Relaxed crystal structures

Sc2Mo3O12 (Pbcn), relaxed in r2SCAN:
{"group": "Pbcn", "cell": {"a": 13.295, "b": 9.591, "c": 9.686}, "sites": [["Sc", "8d", 0.381, 0.2492, 0.4651], ["Mo", "4c", 0, 0.4754, 0.25], ["Mo", "8d", 0.3553, 0.3968, 0.1197], ["O", "8d", 0.1402, 0.0784, 0.0926], ["O", "8d", 0.0591, 0.3701, 0.1251], ["O", "8d", 0.2613, 0.3226, 0.0142], ["O", "8d", 0.4091, 0.0824, 0.3293], ["O", "8d", 0.4724, 0.3231, 0.0776], ["O", "8d", 0.3291, 0.3639, 0.2951]]}

Ca3MoO6 (P21/c), relaxed in r2SCAN:
{"group": "P2_1/n", "cell": {"a": 5.513, "b": 5.811, "c": 7.975, "beta": 90.2}, "sites": [["Mo", "2a", 0, 0, 0], ["Ca", "2d", 0, 0, 0.5], ["Ca", "4e", 0.5173, 0.9399, 0.2434], ["O", "4e", 0.1162, 0.0539, 0.2247], ["O", "4e", 0.7167, 0.1755, 0.051], ["O", "4e", 0.1674, 0.275, 0.9278]]}

BaMoO4 (I41/a), relaxed in r2SCANh:
{"group": "I4_1/a", "origin": 2, "cell": {"a": 5.608, "c": 12.731}, "sites": [["Ba", "4b", 0, 0.25, 0.625], ["Mo", "4a", 0, 0.25, 0.125], ["O", "16f", 0.1201, 0.0183, 0.2024]]}

Sr3MoO6 (R-3), relaxed in r2SCAN:
{"group": "R-3", "cell": {"a": 9.816, "c": 11.453}, "sites": [["Sr", "18f", 0.0411, 0.2698, 0.2052], ["Mo", "3a", 0, 0, 0], ["Mo", "3b", 0, 0, 0.5], ["O", "18f", 0.0259, 0.1709, 0.9014], ["O", "18f", 0.0255, 0.1763, 0.4069]]}

Ac2MoO6 (I41/acd), relaxed in r2SCAN:
{"group": "I4_1/acd", "origin": 2, "cell": {"a": 5.998, "c": 32.78}, "sites": [["Ac", "16d", 0, 0.25, 0.0395], ["Mo", "8a", 0, 0.25, 0.375], ["O", "16e", 0.2539, 0, 0.25], ["O", "32g", 0.1634, 0.4125, 0.4091]]}
